Relaxed structures from a DFT study of interstitial N at the coincidence interface of Si-terminated CoSi2(111) with bcc Ta(110)

They can include metastable forms and reference structures, such as a clean host or a free molecule. Learned potentials proposed many of the starting structures, and made any amorphous part.

A periodic cell (Co40NSi80Ta64), relaxed in r2SCAN with the first 46 atoms held:
185
Lattice="-7.5171 6.51 0 -11.2757 -6.51 0 -0.9638 0.3663 21.6601" pbc="T T T"
Co -14.222 -3.535 0.444
Co -8.584 -0.28 0.444
Si -12.315 -4.67 0.644
Si -6.677 -1.415 0.644
Si -8.768 -4.629 0.677
Si -3.13 -1.374 0.677
Si -12.531 1.862 0.696
Si -6.893 5.117 0.696
Si -10.67 -1.389 0.8
Si -14.338 -1.29 0.833
Si -5.032 1.866 0.8
Si -8.7 1.965 0.833
Ta -9.664 -2.753 18.799
Ta -4.026 0.502 18.799
Ta -12.078 1.443 18.819
Ta -6.44 4.698 18.819
Ta -12.563 -4.245 18.931
Ta -6.924 -0.99 18.931
Ta -17.401 0.978 18.903
Ta -14.606 2.638 18.903
Ta -11.763 4.233 18.903
Ta -8.968 5.893 18.903
Ta -15.198 -3.142 18.991
Ta -12.2 -1.425 18.959
Ta -14.822 -0.315 18.952
Ta -9.559 0.113 18.991
Ta -6.562 1.83 18.959
Ta -9.183 2.94 18.952
Si -11.538 -5.493 20.914
Si -13.61 -2.161 20.919
Si -5.9 -2.238 20.914
Si -7.972 1.094 20.919
Si -15.421 1.192 20.938
Si -9.783 4.447 20.938
Si -9.727 -1.806 21.067
Si -11.273 0.977 21.098
Si -4.089 1.449 21.067
Si -5.635 4.232 21.098
Co -11.519 -3.186 21.329
Co -5.881 0.069 21.329
Co -7.893 -3.146 21.434
Co -13.409 0.112 21.387
Co -2.255 0.109 21.434
Co -7.771 3.367 21.387
Co -17.198 -0.037 21.517
Co -11.56 3.218 21.517
Si -10.674 -3.49 2.184
Si -6.95 -3.495 2.169
Si -16.326 -0.26 2.223
Si -12.575 -0.223 2.231
Si -5.038 -0.229 2.185
Si -1.317 -0.238 2.173
Si -10.703 3.008 2.22
Si -6.941 3.031 2.234
Si -14.581 -3.424 2.571
Si -8.954 -0.173 2.567
Co -8.83 -4.58 2.943
Co -12.618 -4.518 2.872
Co -6.98 -1.261 2.857
Co -3.203 -1.313 2.953
Co -12.611 1.944 2.964
Co -6.972 5.194 2.957
Co -10.785 -1.35 3.065
Co -14.458 -1.255 3.118
Co -5.137 1.914 3.062
Co -8.843 2.006 3.098
Si -10.733 -5.656 3.706
Si -5.102 -2.392 3.724
Si -8.824 -2.418 3.75
Si -3.2 0.841 3.778
Si -14.471 0.897 3.829
Si -6.984 0.875 3.839
Si -8.848 4.162 3.818
Si -12.615 -2.388 3.902
Si -10.772 0.894 3.852
Si -5.127 4.153 3.852
Si -12.623 -4.572 5.226
Si -8.811 -4.589 5.25
Si -6.965 -1.282 5.216
Si -10.754 -1.278 5.347
Si -3.218 -1.306 5.282
Si -12.628 1.937 5.295
Si -6.989 5.181 5.286
Si -14.481 -1.288 5.403
Si -8.893 1.99 5.376
Si -5.13 1.974 5.354
Co -10.757 -5.682 5.989
Co -8.793 -2.353 6.026
Co -5.128 -2.413 6.02
Co -7.029 0.87 6.125
Co -3.194 0.906 6.076
Co -8.868 4.153 6.137
Co -12.606 -2.435 6.245
Co -14.486 0.884 6.16
Co -10.762 0.875 6.159
Co -5.107 4.149 6.155
Si -10.634 -3.514 6.523
Si -5.087 -0.224 6.665
Si -14.55 -3.462 6.934
Si -7.001 -3.464 6.889
Si -16.406 -0.171 6.891
Si -8.897 -0.202 6.905
Si -1.367 -0.206 6.877
Si -10.765 3.068 6.871
Si -6.997 3.056 6.896
Si -12.63 -0.2 6.951
Si -10.856 -5.663 8.272
Si -5.196 -2.434 8.305
Si -8.923 -2.341 8.274
Si -3.251 0.928 8.344
Si -14.538 0.948 8.422
Si -10.781 0.909 8.431
Si -7.156 0.928 8.378
Si -8.89 4.185 8.401
Si -5.147 4.199 8.418
Si -12.887 -2.274 8.466
Co -10.99 -3.416 8.648
Co -5.269 -0.237 8.866
Co -10.793 3.152 9.219
Co -16.483 -0.024 9.27
Co -6.98 3.059 9.263
Co -7.128 -3.454 9.415
Co -14.637 -3.39 9.438
Co -12.625 -0.187 9.359
Co -8.964 -0.192 9.408
Co -1.425 -0.191 9.368
Si -9.293 -4.301 9.7
Si -10.799 -1.536 9.716
Si -6.989 -1.235 9.73
Si -3.47 -1.137 9.66
Si -5.157 1.768 9.673
Si -12.555 -4.431 9.831
Si -6.963 5.209 9.825
Si -14.63 -1.088 9.855
Si -12.6 2.002 9.869
Si -8.928 2.103 9.857
Ta -8.568 -2.053 11.659
Ta -5.094 -0.094 11.696
Ta -11.034 -3.48 11.822
Ta -18.828 0.192 11.824
Ta -13.614 -2.312 11.851
Ta -16.275 -1.086 11.877
Ta -13.463 0.55 11.872
Ta -7.971 0.821 11.872
Ta -2.614 1.375 11.851
Ta -10.64 2.224 11.862
Ta -13.293 3.515 11.861
Ta -7.766 3.746 11.864
N -6.83 -1.054 11.982
Ta -10.92 -0.52 11.962
Ta -15.975 1.665 11.955
Ta -5.202 2.679 11.964
Ta -10.242 4.966 11.97
Ta -6.854 -1.069 14.12
Ta -12.484 -4.312 14.218
Ta -9.696 -2.695 14.212
Ta -12.28 -1.463 14.248
Ta -4.005 0.572 14.238
Ta -17.438 0.95 14.232
Ta -12.036 1.388 14.237
Ta -6.61 1.785 14.243
Ta -14.619 2.599 14.234
Ta -9.196 2.98 14.243
Ta -11.765 4.225 14.228
Ta -15.053 -3.093 14.27
Ta -14.852 -0.259 14.262
Ta -9.446 0.157 14.252
Ta -6.382 4.613 14.252
Ta -8.937 5.859 14.253
Ta -11.111 -3.502 16.536
Ta -8.263 -1.872 16.544
Ta -5.465 -0.251 16.53
Ta -18.829 0.164 16.543
Ta -16.019 1.794 16.544
Ta -13.2 3.433 16.531
Ta -13.677 -2.276 16.598
Ta -16.248 -1.058 16.572
Ta -10.857 -0.655 16.569
Ta -13.444 0.557 16.553
Ta -8.034 0.96 16.586
Ta -2.616 1.388 16.559
Ta -10.609 2.202 16.562
Ta -5.218 2.593 16.576
Ta -7.812 3.799 16.554
Ta -10.379 5.049 16.55

A periodic cell (Co40NSi80Ta64), relaxed in r2SCAN with the first 46 atoms held:
185
Lattice="-7.5171 6.51 0 -11.2757 -6.51 0 -0.9638 0.3663 21.6601" pbc="T T T"
Co -14.222 -3.535 0.444
Co -8.584 -0.28 0.444
Si -12.315 -4.67 0.644
Si -6.677 -1.415 0.644
Si -8.768 -4.629 0.677
Si -3.13 -1.374 0.677
Si -12.531 1.862 0.696
Si -6.893 5.117 0.696
Si -10.67 -1.389 0.8
Si -14.338 -1.29 0.833
Si -5.032 1.866 0.8
Si -8.7 1.965 0.833
Ta -9.664 -2.753 18.799
Ta -4.026 0.502 18.799
Ta -12.078 1.443 18.819
Ta -6.44 4.698 18.819
Ta -12.563 -4.245 18.931
Ta -6.924 -0.99 18.931
Ta -17.401 0.978 18.903
Ta -14.606 2.638 18.903
Ta -11.763 4.233 18.903
Ta -8.968 5.893 18.903
Ta -15.198 -3.142 18.991
Ta -12.2 -1.425 18.959
Ta -14.822 -0.315 18.952
Ta -9.559 0.113 18.991
Ta -6.562 1.83 18.959
Ta -9.183 2.94 18.952
Si -11.538 -5.493 20.914
Si -13.61 -2.161 20.919
Si -5.9 -2.238 20.914
Si -7.972 1.094 20.919
Si -15.421 1.192 20.938
Si -9.783 4.447 20.938
Si -9.727 -1.806 21.067
Si -11.273 0.977 21.098
Si -4.089 1.449 21.067
Si -5.635 4.232 21.098
Co -11.519 -3.186 21.329
Co -5.881 0.069 21.329
Co -7.893 -3.146 21.434
Co -13.409 0.112 21.387
Co -2.255 0.109 21.434
Co -7.771 3.367 21.387
Co -17.198 -0.037 21.517
Co -11.56 3.218 21.517
Si -10.677 -3.49 2.179
Si -6.955 -3.498 2.169
Si -16.336 -0.26 2.221
Si -12.582 -0.231 2.23
Si -5.041 -0.24 2.178
Si -1.321 -0.242 2.166
Si -10.696 2.988 2.223
Si -6.947 3.023 2.23
Si -14.602 -3.437 2.566
Si -8.959 -0.183 2.569
Co -8.838 -4.58 2.945
Co -12.627 -4.514 2.855
Co -6.987 -1.264 2.864
Co -3.2 -1.33 2.94
Co -12.615 1.93 2.96
Co -6.981 5.189 2.952
Co -10.79 -1.354 3.064
Co -14.475 -1.264 3.111
Co -5.159 1.896 3.059
Co -8.835 1.985 3.12
Si -10.745 -5.657 3.693
Si -5.102 -2.407 3.702
Si -3.198 0.83 3.742
Si -8.839 -2.423 3.76
Si -14.483 0.889 3.823
Si -8.843 4.142 3.815
Si -5.142 4.141 3.841
Si -12.628 -2.388 3.882
Si -10.777 0.884 3.861
Si -6.989 0.86 3.899
Si -12.623 -4.563 5.203
Si -6.983 -1.322 5.212
Si -3.191 -1.348 5.245
Si -8.836 -4.592 5.256
Si -10.769 -1.292 5.349
Si -12.643 1.907 5.29
Si -5.136 1.96 5.336
Si -7.004 5.17 5.279
Si -14.513 -1.298 5.393
Si -8.87 1.945 5.405
Co -10.779 -5.69 5.972
Co -8.817 -2.359 6.046
Co -5.134 -2.445 5.986
Co -3.18 0.892 6.016
Co -8.865 4.123 6.145
Co -5.134 4.113 6.135
Co -12.629 -2.431 6.214
Co -6.985 0.805 6.25
Co -14.511 0.871 6.156
Co -10.772 0.862 6.174
Si -5.007 -0.273 6.529
Si -10.661 -3.526 6.557
Si -14.559 -3.481 6.896
Si -7.024 -3.478 6.881
Si -16.437 -0.198 6.853
Si -12.659 -0.212 6.944
Si -8.928 -0.227 6.935
Si -1.388 -0.216 6.86
Si -7.014 3.038 6.928
Si -10.785 3.058 6.873
Si -10.9 -5.658 8.256
Si -5.248 -2.416 8.265
Si -8.924 -2.33 8.323
Si -3.303 0.924 8.279
Si -12.882 -2.316 8.433
Si -14.606 0.942 8.429
Si -10.836 0.901 8.443
Si -5.21 4.146 8.385
Si -8.946 4.197 8.4
Si -7.282 0.964 8.467
Co -10.969 -3.436 8.703
Co -5.382 -0.179 8.654
Co -16.544 -0.1 9.191
Co -10.856 3.205 9.233
Co -7.012 3.065 9.349
Co -14.67 -3.454 9.394
Co -7.135 -3.443 9.371
Co -12.714 -0.212 9.385
Co -9.04 -0.167 9.44
Co -1.545 -0.178 9.36
Si -9.253 -4.346 9.71
Si -10.853 -1.529 9.712
Si -14.706 -1.202 9.707
Si -3.657 -1.071 9.659
Si -5.196 1.706 9.692
Si -12.578 -4.423 9.84
Si -6.951 -1.179 9.843
Si -12.646 2.008 9.778
Si -9.009 2.136 9.844
Si -7.104 5.26 9.771
Ta -11.002 -3.438 11.787
Ta -13.672 -2.178 11.845
Ta -8.308 -1.954 11.821
Ta -16.531 -1.19 11.752
Ta -5.333 -0.194 11.772
Ta -18.924 0.269 11.799
Ta -7.962 0.881 11.829
Ta -2.69 1.416 11.826
Ta -13.193 3.537 11.805
Ta -13.131 0.734 11.934
Ta -10.589 2.237 11.897
Ta -7.848 3.765 11.86
Ta -10.333 5.057 11.94
Ta -10.758 -0.619 11.982
Ta -15.927 1.645 11.973
Ta -5.22 2.606 11.975
N -14.827 -0.234 12.152
Ta -12.498 -4.282 14.188
Ta -9.658 -2.699 14.21
Ta -6.842 -1.056 14.204
Ta -14.864 -0.264 14.236
Ta -4.031 0.585 14.22
Ta -17.468 0.975 14.217
Ta -6.638 1.774 14.243
Ta -14.574 2.641 14.249
Ta -11.778 4.254 14.227
Ta -6.422 4.624 14.244
Ta -8.969 5.894 14.23
Ta -15.084 -3.088 14.259
Ta -12.232 -1.449 14.265
Ta -9.388 0.159 14.275
Ta -11.962 1.414 14.32
Ta -9.195 3.014 14.261
Ta -11.111 -3.497 16.523
Ta -8.256 -1.873 16.546
Ta -5.466 -0.241 16.536
Ta -18.837 0.173 16.538
Ta -2.614 1.404 16.547
Ta -16.016 1.788 16.541
Ta -10.378 5.072 16.544
Ta -13.684 -2.266 16.594
Ta -16.267 -1.055 16.581
Ta -10.85 -0.652 16.583
Ta -13.442 0.564 16.58
Ta -8.032 0.967 16.599
Ta -10.595 2.217 16.584
Ta -5.223 2.601 16.573
Ta -13.192 3.436 16.552
Ta -7.816 3.811 16.558

A slab (Co40NSi80Ta64), relaxed in r2SCAN with the first 46 atoms held:
185
Lattice="-7.5171 6.51 0 -11.2757 -6.51 0 0 0 32.52" pbc="T T F"
Ta -9.664 -2.753 13.342
Ta -4.026 0.502 13.342
Ta -9.884 -5.532 13.446
Ta -7.089 -3.872 13.446
Ta -4.246 -2.277 13.446
Ta -1.451 -0.617 13.446
Ta -12.078 1.443 13.362
Ta -6.44 4.698 13.362
Ta -12.563 -4.245 13.474
Ta -12.2 -1.425 13.501
Ta -6.924 -0.99 13.474
Ta -14.822 -0.315 13.495
Ta -9.559 0.113 13.534
Ta -6.562 1.83 13.501
Ta -9.183 2.94 13.495
Ta -3.922 3.368 13.534
Si -11.538 -5.493 15.456
Si -13.61 -2.161 15.462
Si -5.9 -2.238 15.456
Si -7.972 1.094 15.462
Si -15.421 1.192 15.481
Si -9.783 4.447 15.481
Si -9.727 -1.806 15.61
Si -11.273 0.977 15.641
Si -4.089 1.449 15.61
Si -5.635 4.232 15.641
Co -11.519 -3.186 15.871
Co -13.409 0.112 15.93
Co -5.881 0.069 15.871
Co -7.771 3.367 15.93
Co -7.893 -3.146 15.977
Co -2.255 0.109 15.977
Co -17.198 -0.037 16.06
Co -11.56 3.218 16.06
Co -9.548 0.086 16.647
Co -3.91 3.341 16.647
Si -13.279 -4.304 16.847
Si -7.641 -1.049 16.847
Si -9.732 -4.263 16.88
Si -4.094 -1.008 16.88
Si -13.495 2.228 16.899
Si -7.856 5.483 16.899
Si -11.634 -1.023 17.003
Si -15.302 -0.924 17.036
Si -5.996 2.232 17.003
Si -9.663 2.331 17.036
N -9.916 -5.526 6.232
Ta -8.18 -4.524 6.413
Ta -13.675 -2.269 6.445
Ta -0.377 -0.016 6.414
Ta -11.031 -3.59 6.508
Ta -5.611 -3.033 6.486
Ta -8.254 -1.776 6.481
Ta -2.946 -1.513 6.487
Ta -16.32 -0.947 6.511
Ta -10.846 -0.666 6.485
Ta -5.462 -0.17 6.512
Ta -13.347 0.523 6.476
Ta -8.036 0.983 6.529
Ta -2.725 1.445 6.473
Ta -10.607 2.14 6.512
Ta -5.228 2.634 6.487
Ta -7.816 3.742 6.486
Ta -9.917 -5.526 8.662
Ta -12.52 -4.321 8.729
Ta -15.09 -3.053 8.733
Ta -9.662 -2.687 8.734
Ta -12.263 -1.489 8.731
Ta -14.835 -0.224 8.734
Ta -6.414 4.652 8.738
Ta -7.03 -3.87 8.8
Ta -4.278 -2.273 8.787
Ta -6.859 -1.027 8.791
Ta -1.527 -0.674 8.801
Ta -9.45 0.155 8.802
Ta -4.063 0.607 8.78
Ta -12.012 1.358 8.785
Ta -6.627 1.811 8.801
Ta -9.221 2.989 8.796
Ta -11.312 -6.332 11.066
Ta -8.513 -4.716 11.066
Ta -11.11 -3.517 11.057
Ta -5.681 -3.087 11.096
Ta -13.686 -2.275 11.118
Ta -8.268 -1.867 11.096
Ta -2.867 -1.456 11.095
Ta -16.257 -1.028 11.078
Ta -10.874 -0.667 11.106
Ta -5.48 -0.225 11.093
Ta -13.457 0.549 11.09
Ta -2.622 1.399 11.091
Ta -10.609 2.192 11.112
Ta -5.214 2.629 11.107
Ta -7.807 3.82 11.094
Ta -8.047 0.982 11.155
Si -11.634 -3.126 18.397
Si -7.906 -3.132 18.38
Si -17.288 0.114 18.428
Si -13.526 0.142 18.441
Si -5.996 0.129 18.397
Si -2.268 0.123 18.38
Si -11.65 3.369 18.428
Si -7.888 3.397 18.442
Si -9.878 0.184 18.775
Si -4.24 3.439 18.775
Co -13.564 -4.178 19.084
Co -9.792 -4.213 19.145
Co -4.154 -0.958 19.146
Co -7.926 -0.923 19.085
Co -13.559 2.315 19.165
Co -7.921 5.57 19.165
Co -11.721 -0.983 19.259
Co -15.415 -0.887 19.299
Co -6.083 2.271 19.259
Co -9.777 2.368 19.299
Si -11.685 -5.28 19.945
Si -6.047 -2.025 19.945
Si -9.785 -2.065 19.981
Si -13.557 -2.042 20.047
Si -7.92 1.213 20.047
Si -4.147 1.19 19.981
Si -15.433 1.273 19.995
Si -11.714 1.251 20.028
Si -9.795 4.528 19.995
Si -6.076 4.506 20.028
Si -13.555 -4.198 21.477
Si -9.798 -4.194 21.49
Si -7.917 -0.943 21.477
Si -4.16 -0.939 21.49
Si -13.565 2.319 21.513
Si -7.927 5.574 21.512
Si -11.693 -0.951 21.566
Si -15.445 -0.937 21.591
Si -9.807 2.318 21.592
Si -6.055 2.304 21.566
Co -11.685 -5.27 22.237
Co -6.047 -2.015 22.237
Co -13.569 -2.048 22.317
Co -9.788 -2.026 22.265
Co -15.443 1.244 22.288
Co -11.694 1.224 22.305
Co -7.93 1.207 22.318
Co -4.151 1.229 22.265
Co -9.805 4.499 22.288
Co -6.056 4.479 22.305
Si -11.67 -3.112 23.066
Si -7.918 -3.099 23.062
Si -13.571 0.138 23.081
Si -9.812 0.133 23.093
Si -6.032 0.143 23.066
Si -17.333 0.154 23.062
Si -2.28 0.156 23.062
Si -11.695 3.409 23.062
Si -7.933 3.393 23.081
Si -4.174 3.388 23.093
Si -11.681 -5.276 24.561
Si -13.569 -2.033 24.612
Si -9.8 -2.025 24.577
Si -6.043 -2.022 24.561
Si -15.442 1.234 24.594
Si -11.688 1.229 24.606
Si -7.931 1.222 24.612
Si -4.162 1.23 24.577
Si -9.804 4.489 24.594
Si -6.051 4.484 24.606
Co -7.917 -3.103 25.347
Co -17.325 0.153 25.349
Co -2.279 0.152 25.347
Co -11.687 3.408 25.349
Co -11.678 -3.114 25.352
Co -13.571 0.144 25.366
Co -9.814 0.138 25.381
Co -6.04 0.141 25.353
Co -7.933 3.399 25.366
Co -4.176 3.393 25.381
Si -13.562 -4.195 26.026
Si -9.801 -4.188 26.008
Si -15.452 -0.942 26.02
Si -11.692 -0.949 26.02
Si -7.924 -0.94 26.027
Si -4.163 -0.933 26.008
Si -13.563 2.32 26.011
Si -9.814 2.313 26.02
Si -6.054 2.306 26.02
Si -7.925 5.575 26.011

A slab (Co40NSi80Ta64), relaxed in r2SCAN with the first 46 atoms held:
185
Lattice="-7.5171 6.51 0 -11.2757 -6.51 0 0 0 32.52" pbc="T T F"
Ta -9.664 -2.753 13.342
Ta -4.026 0.502 13.342
Ta -9.884 -5.532 13.446
Ta -7.089 -3.872 13.446
Ta -4.246 -2.277 13.446
Ta -1.451 -0.617 13.446
Ta -12.078 1.443 13.362
Ta -6.44 4.698 13.362
Ta -12.563 -4.245 13.474
Ta -12.2 -1.425 13.501
Ta -6.924 -0.99 13.474
Ta -14.822 -0.315 13.495
Ta -9.559 0.113 13.534
Ta -6.562 1.83 13.501
Ta -9.183 2.94 13.495
Ta -3.922 3.368 13.534
Si -11.538 -5.493 15.456
Si -13.61 -2.161 15.462
Si -5.9 -2.238 15.456
Si -7.972 1.094 15.462
Si -15.421 1.192 15.481
Si -9.783 4.447 15.481
Si -9.727 -1.806 15.61
Si -11.273 0.977 15.641
Si -4.089 1.449 15.61
Si -5.635 4.232 15.641
Co -11.519 -3.186 15.871
Co -13.409 0.112 15.93
Co -5.881 0.069 15.871
Co -7.771 3.367 15.93
Co -7.893 -3.146 15.977
Co -2.255 0.109 15.977
Co -17.198 -0.037 16.06
Co -11.56 3.218 16.06
Co -9.548 0.086 16.647
Co -3.91 3.341 16.647
Si -13.279 -4.304 16.847
Si -7.641 -1.049 16.847
Si -9.732 -4.263 16.88
Si -4.094 -1.008 16.88
Si -13.495 2.228 16.899
Si -7.856 5.483 16.899
Si -11.634 -1.023 17.003
Si -15.302 -0.924 17.036
Si -5.996 2.232 17.003
Si -9.663 2.331 17.036
N -10.069 -2.007 5.477
Ta -11.074 -3.452 6.415
Ta -8.313 -1.86 6.414
Ta -10.952 -0.448 6.365
Ta -11.337 -6.381 6.48
Ta -8.499 -4.798 6.518
Ta -5.665 -3.082 6.467
Ta -13.696 -2.239 6.522
Ta -2.879 -1.39 6.502
Ta -16.28 -1.109 6.507
Ta -5.498 -0.248 6.499
Ta -13.541 0.623 6.468
Ta -8.052 1.026 6.518
Ta -2.591 1.418 6.498
Ta -10.597 2.358 6.465
Ta -5.194 2.576 6.513
Ta -7.772 3.83 6.515
Ta -7.094 -3.899 8.739
Ta -12.254 -1.446 8.73
Ta -9.463 0.175 8.733
Ta -12.035 1.403 8.709
Ta -9.921 -5.538 8.751
Ta -12.502 -4.304 8.768
Ta -15.073 -3.09 8.787
Ta -9.682 -2.675 8.771
Ta -4.289 -2.262 8.752
Ta -6.871 -1.043 8.765
Ta -1.458 -0.637 8.768
Ta -14.858 -0.246 8.765
Ta -4.047 0.578 8.754
Ta -6.634 1.79 8.78
Ta -9.211 3.03 8.776
Ta -6.388 4.63 8.783
Ta -11.318 -6.336 11.085
Ta -8.499 -4.721 11.086
Ta -11.11 -3.491 11.077
Ta -5.687 -3.086 11.084
Ta -13.677 -2.269 11.131
Ta -8.267 -1.874 11.083
Ta -2.87 -1.454 11.079
Ta -16.245 -1.053 11.108
Ta -10.862 -0.642 11.084
Ta -5.481 -0.246 11.077
Ta -13.445 0.559 11.088
Ta -8.054 0.974 11.128
Ta -2.623 1.397 11.088
Ta -10.618 2.208 11.094
Ta -5.227 2.605 11.104
Ta -7.816 3.815 11.09
Si -11.636 -3.126 18.397
Si -7.908 -3.131 18.38
Si -17.29 0.115 18.428
Si -13.528 0.143 18.441
Si -5.998 0.129 18.397
Si -2.27 0.124 18.38
Si -11.652 3.37 18.428
Si -7.89 3.398 18.441
Si -9.881 0.185 18.775
Si -4.243 3.44 18.775
Co -13.567 -4.177 19.084
Co -9.794 -4.212 19.145
Co -4.156 -0.957 19.145
Co -7.929 -0.922 19.084
Co -13.562 2.316 19.165
Co -7.924 5.571 19.165
Co -11.723 -0.983 19.259
Co -15.417 -0.887 19.298
Co -6.086 2.272 19.259
Co -9.779 2.369 19.298
Si -11.688 -5.28 19.945
Si -6.05 -2.025 19.945
Si -9.787 -2.065 19.981
Si -13.561 -2.042 20.046
Si -7.923 1.213 20.047
Si -4.15 1.19 19.98
Si -15.436 1.274 19.995
Si -11.717 1.251 20.028
Si -9.798 4.529 19.995
Si -6.079 4.507 20.028
Si -13.56 -4.197 21.477
Si -9.802 -4.193 21.49
Si -7.922 -0.942 21.477
Si -4.164 -0.938 21.49
Si -13.569 2.32 21.512
Si -7.932 5.575 21.512
Si -11.697 -0.95 21.566
Si -15.449 -0.936 21.591
Si -9.811 2.319 21.591
Si -6.059 2.305 21.566
Co -11.69 -5.269 22.236
Co -6.052 -2.014 22.237
Co -13.573 -2.047 22.317
Co -9.793 -2.025 22.264
Co -15.448 1.245 22.288
Co -11.698 1.225 22.305
Co -7.935 1.208 22.317
Co -4.155 1.23 22.264
Co -9.81 4.5 22.288
Co -6.06 4.48 22.305
Si -11.675 -3.111 23.066
Si -7.923 -3.098 23.062
Si -13.576 0.139 23.08
Si -9.817 0.134 23.092
Si -6.037 0.144 23.065
Si -17.338 0.155 23.062
Si -2.285 0.157 23.062
Si -11.7 3.41 23.062
Si -7.938 3.394 23.08
Si -4.179 3.389 23.092
Si -11.686 -5.276 24.56
Si -13.574 -2.032 24.611
Si -9.805 -2.024 24.576
Si -6.048 -2.021 24.56
Si -15.447 1.235 24.593
Si -11.694 1.23 24.605
Si -7.936 1.223 24.611
Si -4.167 1.231 24.576
Si -9.809 4.49 24.593
Si -6.056 4.485 24.605
Co -7.923 -3.102 25.346
Co -17.33 0.154 25.348
Co -2.285 0.153 25.346
Co -11.692 3.409 25.348
Co -11.683 -3.113 25.351
Co -13.576 0.145 25.365
Co -9.82 0.139 25.38
Co -6.045 0.142 25.351
Co -7.938 3.4 25.365
Co -4.182 3.394 25.38
Si -13.567 -4.194 26.026
Si -9.806 -4.187 26.007
Si -15.457 -0.941 26.019
Si -11.697 -0.948 26.019
Si -7.93 -0.939 26.026
Si -4.168 -0.932 26.007
Si -13.568 2.321 26.01
Si -9.819 2.314 26.019
Si -6.059 2.307 26.019
Si -7.93 5.576 26.01
